Relaxed structures: amorphous Si68Sr26P6 oxide

A learned potential made each cell by melting and quenching, and DFT then relaxed it at 0 K.

A cell of the glass, with its volume free (O62P2Si24Sr9), relaxed in r2SCAN+rVV10:
97
Lattice="11.4433 0 0 0 11.4433 0 0 0 11.4433" pbc="T T T"
Si 2.217 7.49 0.014
O 4.373 5.164 0.239
O 10.713 7.567 0.444
O 3.771 7.697 0.412
O 5.505 1.693 0.518
O 10.253 3.247 0.619
O 6.219 7.053 0.713
O 4.317 10.846 0.717
O 1.307 1.15 0.813
O 9.061 5.538 0.756
O 6.767 9.709 0.863
Si 4.742 6.525 1.031
O 7.878 1.577 1.21
Sr 10.366 0.95 1.279
Si 10.191 4.53 1.518
O 1.544 7.586 1.506
O 0.114 5.42 1.575
Si 5.51 10.278 1.733
P 6.49 1.601 1.78
Si 0.019 7.029 1.814
O 6.138 0.194 2.443
O 4.556 6.096 2.56
O 4.928 9.185 2.682
Sr 2.21 9.837 2.73
O 6.152 2.664 2.756
O 9.86 4.238 3.109
O 10.817 7.526 3.141
O 0.003 10.98 3.095
O 10.917 2.01 3.875
Si 4.215 6.29 4.114
O 3.188 7.57 4.179
Si 0.03 0.525 4.335
Si 10.821 3.602 4.257
O 0.825 4.344 4.307
O 3.619 10.771 4.417
O 3.381 4.964 4.664
Sr 5.483 3.315 4.994
O 5.501 6.552 5.008
Sr 10.271 8.699 5.019
O 1.163 9.013 5.027
Sr 5.339 9.149 4.98
O 1.447 0.766 5.054
Si 3.011 0.413 5.389
Si 1.907 4.863 5.418
Si 2.174 7.888 5.434
O 10.403 11.354 5.45
O 3.816 1.758 5.626
O 10.219 3.751 5.768
O 7.697 8.833 5.847
O 1.56 6.435 5.874
O 7.599 4.024 5.956
O 8.738 1.67 6.536
O 3.273 8.499 6.54
Si 8.844 3.317 6.641
Sr 7.223 6.265 6.69
Si 9.739 0.447 6.836
O 1.778 4.014 6.756
O 2.947 11.188 6.951
O 10.131 6.974 7.161
Si 7.794 9.466 7.311
O 5.023 3.653 7.39
O 8.906 10.633 7.431
Si 2.87 9.699 7.571
O 10.956 0.84 7.829
O 6.307 10 7.766
Sr 3.044 2.302 7.852
Sr 11.294 4.904 7.943
O 9.203 3.76 8.145
O 1.384 9.353 8.066
O 8.217 8.274 8.358
O 5.787 5.787 8.533
Si 9.698 7.602 8.558
P 5.299 4.371 8.706
O 3.906 9.641 8.806
O 10.663 8.705 9.229
Si 5.447 9.949 9.16
O 3.729 4.421 9.278
Si 11.176 0.875 9.453
Si 0.638 9.401 9.495
O 0.974 1.973 9.655
O 6.082 3.532 9.676
O 9.673 6.388 9.701
O 5.519 11.408 9.882
O 0.418 10.912 9.955
O 6.001 8.742 10.057
O 9.855 1.137 10.26
Sr 8.343 3.027 10.438
O 3.336 1.298 10.453
O 1.599 8.671 10.57
O 2.094 6.063 10.665
Si 3.127 4.773 10.751
Si 4.643 0.608 11.102
Si 1.905 1.951 11.061
O 8.321 7.99 11.147
O 2.274 3.527 11.278
Si 9.419 6.833 11.279
Si 6.797 8.366 11.411

A cell of the glass, with its volume free (O65P2Si25Sr10), relaxed in r2SCAN+rVV10:
102
Lattice="11.4943 0 0 0 11.4943 0 0 0 11.4943" pbc="T T T"
Sr 6.668 3.533 0.263
O 7.814 1.465 0.493
O 4.086 4.16 0.47
O 3.738 6.814 0.648
O 5.136 9.528 0.705
Sr 11.055 4.057 0.974
O 11.46 6.458 1.585
O 5.186 2.24 1.728
O 2.438 2.47 1.726
Si 3.939 3.211 1.794
O 8.569 4.128 1.84
O 6.593 5.685 1.837
O 7.759 9.464 1.998
Sr 6.466 0.166 2.155
O 10.191 8.626 2.244
Sr 5.409 7.932 2.34
O 0.592 0.567 2.397
O 8.852 6.566 2.378
P 7.898 5.338 2.529
O 9.674 10.946 2.621
Si 10.47 7.025 2.684
Si 1.949 1.373 2.833
P 9.018 9.505 2.818
O 3.176 0.325 2.979
O 3.924 4.179 3.119
O 11.389 3.761 3.324
Si 10.946 0.002 3.539
O 5.143 10.26 3.949
O 7.755 5.075 4.028
Sr 9.161 3.001 4.181
O 0.158 10.153 4.171
Si 3.754 10.966 4.225
O 7.277 1.474 4.349
O 1.738 2.088 4.276
O 10.661 6.787 4.259
O 8.778 9.194 4.266
O 10.499 1.118 4.524
Si 0.873 3.461 4.513
Si 3.654 4.324 4.7
O 2.661 9.881 4.721
O 2.046 4.562 4.9
Sr 8.351 7.101 5.289
O 4.352 5.597 5.371
Si 1.186 9.964 5.397
O 4.227 3.029 5.479
O 3.828 0.404 5.584
O 5.909 7.665 5.585
Si 7.319 1.124 5.883
O 0.003 3.526 5.921
O 7.642 11.006 6.099
O 1.209 8.592 6.292
Si 4.394 1.707 6.356
Sr 0.233 6.359 6.431
Si 4.847 6.765 6.362
O 0.926 11.134 6.481
Sr 5.333 9.824 6.594
O 5.909 1.274 6.691
O 8.312 2.112 6.775
O 3.604 7.75 6.768
O 10.132 9.969 6.831
Si 8.569 10.151 7.105
O 7.878 8.665 7.335
Si 0.264 3.287 7.509
O 9.646 6.786 7.498
Si 2.28 8.332 7.57
Si 11.219 10.994 7.597
O 10.336 0.86 7.669
O 3.742 1.896 7.813
O 1.145 1.977 7.828
O 5.395 6.196 7.804
Si 9.312 2.008 8.077
O 10.271 3.342 8.145
O 1.171 4.547 8.056
O 2.9 9.748 8.117
Si 8.695 7.628 8.432
O 1.528 7.355 8.535
O 8.274 10.865 8.53
Si 2.457 1.838 8.773
O 0.154 10.506 9.018
O 7.563 6.714 9.162
Si 5.951 6.67 9.261
O 8.595 1.89 9.526
O 2.458 0.479 9.629
Si 1.781 4.585 9.619
O 9.254 8.661 9.588
Si 2.994 10.408 9.634
O 5.345 8.102 9.726
O 2.375 3.059 9.822
O 4.632 10.543 9.773
O 3.086 5.53 9.894
Si 8.524 10.09 9.941
O 5.578 5.585 10.431
O 0.66 5.023 10.627
O 7.08 9.854 10.556
Si 5.51 9.48 10.671
O 2.237 9.665 10.807
O 9.381 11.109 10.859
Si 9.066 1.275 11.027
Si 4.089 5.602 11.2
Sr 1.404 7.372 11.154
Sr 0.399 11.322 11.225
O 10.495 1.874 11.421

A cell of the glass, with its volume free (O62P2Si24Sr9), relaxed in r2SCAN+rVV10:
97
Lattice="11.2828 0 0 0 11.2828 0 0 0 11.2828" pbc="T T T"
Si 9.682 0.246 0.099
Si 1.324 0.359 0.243
O 7.765 3.79 0.312
O 6.581 8.855 0.296
Si 1.774 3.428 0.353
O 8.553 10.374 0.443
O 9.263 1.68 0.675
O 2.448 10.697 0.745
O 11.099 11.106 0.712
O 1.399 1.918 0.757
O 10.07 6.203 0.79
Si 4.737 3.851 0.931
O 0.641 4.431 0.886
O 3.149 3.919 1.041
O 3.909 7.042 0.977
Si 8.542 2.909 1.414
Sr 4.356 9.716 1.386
O 5.237 2.435 1.474
Sr 7.702 6.901 1.518
O 5.354 5.118 1.822
Si 10.795 5.078 1.813
O 9.655 3.89 2.113
P 4.566 6.483 2.239
O 5.996 0.054 2.515
Si 6.06 1.634 2.614
O 7.566 2.329 2.565
O 5.656 7.459 2.683
O 11.244 5.661 3.212
O 3.676 6.05 3.385
O 8.39 8.381 3.603
O 3.637 9.273 3.717
O 8.055 5.737 3.821
O 5.387 2.118 4.061
Sr 6.278 9.493 4.083
Sr 1.804 7.269 4.332
Si 8.24 7.129 4.578
Sr 9.757 4.323 4.715
O 2.059 11.232 4.807
O 9.543 1.71 5.047
Si 3.259 10.226 4.956
Sr 11.11 11.089 4.975
Si 5.44 1.199 5.425
O 4.682 11.03 5.368
O 7.023 0.609 5.488
Sr 4.527 4.463 5.579
O 6.917 7.55 5.56
O 11.248 8.802 5.562
O 9.457 6.872 5.697
O 2.299 5.512 5.899
Si 8.307 1.482 6.012
O 3.065 9.113 6.219
O 7.678 2.92 6.436
Si 10.337 7.967 6.542
O 5.012 2.085 6.652
O 6.923 5.25 6.704
Si 6.378 6.796 6.898
O 4.842 6.615 7.143
O 8.759 0.76 7.417
O 9.346 4.574 7.412
Si 2.102 5.166 7.424
Si 7.774 4.137 7.478
O 9.294 8.799 7.526
O 0.043 0.317 7.619
O 0.623 4.486 7.634
O 11.229 7.136 7.64
Si 3.082 9.457 7.815
O 2.778 11.068 7.833
O 1.849 2.134 7.937
O 3.314 4.17 7.92
O 7.134 7.443 8.193
Si 1.509 0.628 8.342
Si 10.031 0.995 8.387
Si 10.563 4.143 8.425
O 2.265 6.38 8.528
Sr 5.242 0.458 8.623
O 1.733 8.897 8.573
O 10.336 2.563 8.689
O 4.409 9.228 8.658
Si 1.078 7.457 8.755
Si 8.379 8.291 8.767
Si 2.874 2.941 8.933
O 7.286 3.839 8.981
O 7.735 9.613 9.473
O 3.922 2.012 9.621
Sr 4.758 7.012 9.706
O 9.69 0.284 9.772
O 10.32 5.007 9.768
O 1.208 0.447 9.897
O 9.204 7.478 9.903
O 1.88 3.663 10.04
O 0.459 7.225 10.234
Si 6.863 4.495 10.437
O 6.935 6.063 10.548
Si 10.333 6.461 10.479
O 5.289 4.105 10.705
O 6.367 11.237 10.734
P 7.234 10.04 10.917

A cell of the glass, with its volume free (O62P2Si24Sr9), relaxed in r2SCAN+rVV10:
97
Lattice="11.162 0 0 0 11.162 0 0 0 11.162" pbc="T T T"
Sr 0.74 6.669 0.15
O 2.375 3.277 0.253
Si 8.282 2.65 0.391
O 2.558 0.587 0.561
O 9.178 3.953 0.75
Sr 5.032 0.123 0.767
O 0.309 2.063 0.909
O 6.752 2.871 0.895
O 4.608 4.397 0.972
Si 10.438 0.848 1.124
Si 1.942 1.947 1.094
O 8.901 1.366 1.169
O 8.165 7.341 1.213
P 7.855 8.854 1.151
Sr 4.516 7.147 1.42
O 6.437 9.227 1.392
O 0.384 4.86 1.628
Si 5.955 3.999 1.762
O 6.752 5.399 1.909
Si 10.104 4.395 2.04
O 2.132 6.999 2.104
O 8.816 9.581 2.106
O 0.115 8.609 2.361
O 10.799 0.035 2.461
Si 7.885 6.379 2.596
O 2.24 2.181 2.694
O 9.312 5.641 2.729
O 4.457 0.642 2.922
Si 10.236 9.742 2.951
Si 1.46 8.01 3.116
O 10.144 3.218 3.197
O 5.647 3.337 3.175
Sr 1.998 4.826 3.505
O 2.554 9.174 3.451
Si 3.311 1.364 3.695
O 4.15 5.986 3.804
O 7.421 7.283 3.771
O 7.885 3.932 4.328
O 1.014 7.266 4.514
O 10.037 9.713 4.496
Si 9.345 3.336 4.614
Si 6.373 3.392 4.628
O 2.474 0.304 4.692
O 3.636 2.593 4.705
Si 2.638 9.864 4.923
O 6.542 1.911 5.241
O 9.195 1.862 5.3
Si 4.483 5.594 5.313
O 10.244 4.343 5.501
O 5.717 4.554 5.515
Sr 8.272 8.499 5.644
O 3.906 9.317 5.779
O 1.318 9.439 5.77
Sr 0.052 0.447 5.912
O 3.155 4.762 5.901
Si 7.788 1.221 6.067
Si 0.892 7.701 6.144
O 7.898 10.825 6.13
Si 3.12 3.122 6.163
O 4.775 6.867 6.314
O 1.658 2.608 6.533
O 0.402 6.065 6.557
P 10.275 5.248 6.822
Si 3.824 8.06 6.848
O 9.033 6.116 6.875
O 10.687 8.301 6.928
O 2.295 7.553 7.012
O 4.301 2.723 7.197
O 7.837 1.971 7.495
O 10.44 4.331 8.003
O 4.282 8.611 8.292
O 8.529 8.511 8.397
O 0.07 0.754 8.47
Si 10.195 8.152 8.471
O 6.839 4.158 8.718
Si 4.323 2.344 8.769
Si 7.174 2.636 8.799
Sr 1.04 2.928 8.84
O 3.146 1.32 9.078
O 8.758 10.98 9.103
O 5.796 1.789 9.233
O 10.948 9.44 9.179
Sr 7.912 6.037 9.261
O 6.294 9.829 9.348
O 10.374 6.909 9.418
Si 7.876 9.665 9.374
Si 10.354 10.971 9.39
O 4.004 3.77 9.532
Si 5.151 8.619 9.692
Sr 2.299 10.442 9.689
O 8.296 2.354 9.991
O 5.932 7.311 10.125
O 2.909 5.847 10.817
O 4.124 9.222 10.795
Si 3.483 4.383 10.925
O 8.35 9.226 10.894
O 10.656 11.086 10.978

A cell of the glass, with its volume free (O62P2Si24Sr9), relaxed in r2SCAN+rVV10:
97
Lattice="11.2285 0 0 0 11.2285 0 0 0 11.2285" pbc="T T T"
Si 2.953 5.359 0.322
O 4.481 5.803 0.317
Si 10.279 0.588 0.484
O 4.809 1.672 0.534
Si 3.319 2.172 0.513
O 2.949 3.771 0.552
P 10.325 3.577 0.719
Si 5.768 6.742 0.699
O 9.107 4.52 0.919
O 9.879 2.116 1.031
Si 7.356 4.334 1.19
O 2.16 6.251 1.44
Si 0.8 7.184 1.389
O 5.321 8.027 1.479
O 6.879 5.874 1.558
Sr 5.109 10.559 1.687
O 9.925 10.87 1.716
O 2.533 1.512 1.77
O 0.102 3.947 1.839
O 1.099 8.686 1.78
O 7.175 3.245 2.284
O 10.98 6.507 2.459
O 3.164 9.674 2.758
Si 11.104 5 3.104
Si 1.571 9.525 3.2
Si 2.352 1.199 3.331
Si 9.976 10.619 3.343
O 1.34 11.183 3.501
O 6.825 0.306 3.618
Sr 4.225 7.755 3.64
O 8.548 9.718 3.624
O 11.011 9.427 3.693
O 1.257 5.014 3.944
O 9.821 4.728 3.982
O 6.196 9.095 3.953
O 3.782 1.096 4.112
O 1.56 2.436 4.062
Sr 9.299 7.431 4.108
O 9.876 0.705 4.212
Sr 8.243 2.506 4.198
P 7.165 10.201 4.214
O 1.935 8.475 4.507
Si 1.909 3.824 4.841
O 3.526 4.166 4.813
O 7.878 6.291 5.685
O 11.108 7.248 5.747
Si 3.841 0.925 5.764
O 7.458 10.297 5.78
Si 1.267 7.999 5.913
O 6.013 4.399 5.972
O 5.09 11.154 6.047
Sr 0.221 1.03 6.129
Si 4.473 3.872 6.111
O 5.065 6.762 6.115
O 1.242 3.74 6.289
O 2.466 0.556 6.377
O 9.584 2.79 6.432
Sr 10.372 5.084 6.393
Si 6.517 5.928 6.367
O 7.286 1.592 6.452
O 4.425 2.326 6.459
O 2.45 6.993 6.551
Si 6.55 0.153 6.65
O 1.188 9.282 6.943
Si 3.802 6.421 7.164
O 3.776 4.777 7.311
Si 8.597 2.021 7.421
O 9.267 0.526 7.79
O 6.696 6.117 8.022
O 6.497 11.22 8.262
O 5.992 8.712 8.543
O 4.245 6.902 8.647
Si 1.093 9.401 8.559
O 0.609 1.423 8.661
O 8.146 2.836 8.703
Sr 1.583 3.591 8.704
O 11.099 5.728 8.736
O 10.811 9.879 8.91
Si 5.822 7.175 8.954
Si 9.462 10.725 9.035
O 1.394 7.936 9.15
O 8.308 9.603 9.107
Si 6.718 9.946 9.299
O 2.043 10.486 9.302
Sr 8.612 5.016 9.573
Si 0.796 6.559 9.739
Si 1.423 0.692 9.809
O 2.125 5.626 10.144
O 2.606 1.714 10.313
O 9.294 0.354 10.435
Sr 6.756 1.712 10.442
O 6.44 6.966 10.427
O 10.886 3.71 10.584
O 6.3 10.439 10.731
O 6.929 4.043 10.912
O 0.551 0.432 11.189
O 0.094 6.955 11.165

A cell of the glass, with its volume free (O65P2Si25Sr10), relaxed in r2SCAN+rVV10:
102
Lattice="11.4253 0 0 0 11.4253 0 0 0 11.4253" pbc="T T T"
O 9.987 2.265 0.145
O 6.754 3.684 0.166
O 10.303 5.738 0.204
O 2.727 11.039 0.236
O 6.645 7.256 0.433
O 10.973 8.153 0.565
O 7.296 0.404 0.701
Si 5.096 6.905 0.8
O 9.679 10.719 0.877
Sr 2.347 4.387 1.197
O 3.641 2.351 1.378
O 5.036 5.389 1.378
Si 10.709 6.795 1.43
Si 6.338 4.349 1.538
Si 10.729 2.395 1.554
O 0.08 0.909 1.766
O 0.303 3.577 1.812
O 4.443 8.018 1.754
Si 10.646 10.974 2.18
Si 6.852 0.237 2.277
O 5.266 0.615 2.287
O 7.489 5.209 2.323
O 9.355 7.091 2.291
O 0.401 6.365 2.475
Sr 2.387 11.117 2.548
Si 4.658 2.147 2.573
O 5.829 3.247 2.627
O 0.276 9.893 2.608
O 7.191 10.128 2.576
O 9.741 2.504 2.933
Si 8.121 6.46 3.098
Si 4.099 8.236 3.349
O 7.511 1.205 3.382
O 7.097 7.661 3.386
O 9.743 11.366 3.478
O 2.669 8.866 3.564
O 2.304 4.183 3.831
Si 6.792 9.179 3.832
Si 9.057 1.349 3.861
O 4.403 6.746 3.929
O 5.193 9.3 3.942
O 3.94 2.056 4.039
Sr 11.33 4.328 4.117
Sr 0.47 8.212 4.305
O 8.637 5.985 4.588
Si 3.366 3.448 4.737
O 4.63 4.382 5.131
O 7.568 9.669 5.148
Si 4.754 5.977 5.298
O 9.18 1.709 5.414
O 0.406 2.531 5.754
O 6.26 6.259 5.783
O 10.145 9.305 5.907
Si 7.844 6.282 6.018
O 2.829 2.931 6.215
Si 8.618 9.231 6.345
O 1.937 0.603 6.427
O 3.667 6.532 6.355
P 1.56 2.055 6.561
O 10.975 5.325 6.619
O 1.694 8.128 6.648
O 4.188 9.309 6.557
O 8.255 7.674 6.69
Si 3.299 8.075 6.897
Si 9.492 1.628 7.018
O 8.295 5.111 7.034
Sr 0.429 10.127 7.44
Sr 4.158 0.016 7.51
Si 9.805 4.707 7.489
O 10.568 0.667 7.651
O 8.011 1.322 7.701
O 9.752 3.108 7.65
O 8.18 10.099 7.677
Sr 1.462 6.012 7.964
O 1.39 2.44 8.115
O 3.495 7.647 8.511
Si 7.67 11.382 8.541
O 6.155 0.046 9.014
O 3.747 2.067 9.034
O 2.711 4.394 9.116
O 9.903 5.048 9.124
O 2.236 10.81 9.063
P 2.508 2.914 9.272
O 6.152 7.949 9.387
O 11.263 7.209 9.623
Si 4.537 8.004 9.676
O 10.998 9.859 9.841
O 8.641 0.197 9.92
Sr 0.08 0.822 10.084
Sr 8.35 2.966 10.068
Si 9.987 6.304 10.138
O 8.596 7.114 10.066
O 4.232 9.514 10.203
Si 2.666 10.045 10.409
Si 7.304 7.952 10.544
O 1.777 2.584 10.555
Si 0.167 8.589 10.555
O 1.784 8.68 10.685
O 4.24 6.907 10.847
Sr 4.74 0.945 10.979
O 7.746 9.435 10.974
Si 8.396 10.855 11.344
